Relaxed point defects in Mg2HfV2O6 (Pnma)

Each is one defect in a periodic cell, named by the atoms that it adds and removes. Nearby atoms may have rearranged, and its site needn't be the most stable one. Unless it was free, the lattice is the bulk crystal's, which may come from another functional.

One V vacancy (Hf8Mg16O48V15, net moment 1 μB), relaxed in r2SCAN+U:
87
Lattice="0 -8.8771 -5.2772 0 8.8771 -5.2772 10.1115 0 15.8315" pbc="T T T"
O 0.149 0.677 -9.247
Mg 1.159 0.641 -7.471
O 0.2 2.211 -6.47
O 2.407 0.597 -5.731
V 1.223 -0.979 -4.869
V 1.224 5.271 -4.878
Hf 1.503 2.241 -4.806
O 0.056 -5.239 -4.025
O 0.221 0.611 -4.028
O 0.146 3.696 -3.97
O 2.57 -0.703 -3.142
O 2.58 5.098 -3.119
O 2.642 -3.83 -3
O 2.388 2.185 -2.983
V 3.853 0.832 -2.252
V 3.848 3.562 -2.26
Mg 1.179 -5.065 -2.234
Hf 3.567 -2.253 -2.159
Mg 1.179 0.625 -2.182
Mg 1.167 3.858 -2.115
O 4.927 -0.71 -1.322
O 0.183 2.232 -1.156
O 2.544 3.659 -0.559
O 2.5 -5.121 -0.466
O 2.464 0.64 -0.503
O 2.684 -2.234 -0.315
O 2.641 6.759 -0.337
V 1.22 -0.87 0.4
Mg 3.919 -3.797 0.474
Mg 3.903 -0.661 0.46
Hf 1.563 2.248 0.451
Mg 3.609 5.056 0.475
O 5.238 -5.15 1.331
O 5.193 0.697 1.342
O 5.173 3.713 1.351
O 4.875 -2.229 1.467
O 4.845 6.652 1.458
O 2.6 -0.667 2.146
V 6.281 -0.858 2.244
Hf 6.524 2.22 2.166
V 6.299 -3.592 2.267
O 2.388 2.218 2.311
O 7.76 -2.218 2.965
V 3.844 0.837 3.046
Hf 3.571 -2.231 3.128
O 7.543 0.664 3.13
V 3.87 3.56 3.081
O 5.268 -6.674 3.82
O 4.93 -0.715 3.948
O 5.275 2.18 3.865
O 4.869 -3.73 3.956
O 4.945 5.139 3.977
Mg 6.22 -8.249 4.829
Mg 6.158 -5.051 4.849
Hf 8.63 -2.236 4.81
Mg 6.236 0.619 4.811
Mg 6.236 3.794 4.824
V 8.92 0.839 4.892
O 7.454 -6.676 5.626
O 7.538 2.291 5.61
Mg 3.928 -0.654 5.744
O 7.629 -3.785 5.764
O 7.657 -0.666 5.764
O 7.72 5.08 5.81
O 9.913 -2.252 6.473
O 5.23 0.717 6.598
Mg 8.906 -3.861 7.434
Mg 9.069 5.158 7.422
V 6.242 -3.595 7.525
V 6.271 -0.856 7.525
Mg 8.966 -0.664 7.456
Hf 6.57 2.227 7.468
O 7.715 -2.213 8.254
O 7.503 -5.127 8.436
O 7.548 0.657 8.406
O 7.522 3.773 8.434
O 9.787 -3.865 9.226
O 9.987 5.138 9.234
O 10.012 -0.759 9.272
Hf 8.635 -2.245 10.067
V 8.904 0.83 10.148
V 8.888 3.574 10.137
V 8.985 -5.293 10.279
O 7.64 -0.678 11.037
O 9.956 -2.115 11.698
Mg 8.942 -0.625 12.737
O 9.972 -0.712 14.522
